Relaxed crystal structures

Sc3SiSe2 (C2/m), relaxed in r2SCAN:
{"group": "C2/m", "cell": {"a": 6.695, "b": 11.587, "c": 6.74, "beta": 109.34}, "sites": [["Sc", "4i", 0.2342, 0, 0.2361], ["Sc", "8j", 0.2513, 0.3279, 0.2365], ["Si", "4g", 0, 0.1671, 0], ["Se", "2b", 0, 0.5, 0], ["Se", "2c", 0, 0, 0.5], ["Se", "4h", 0, 0.6639, 0.5]]}
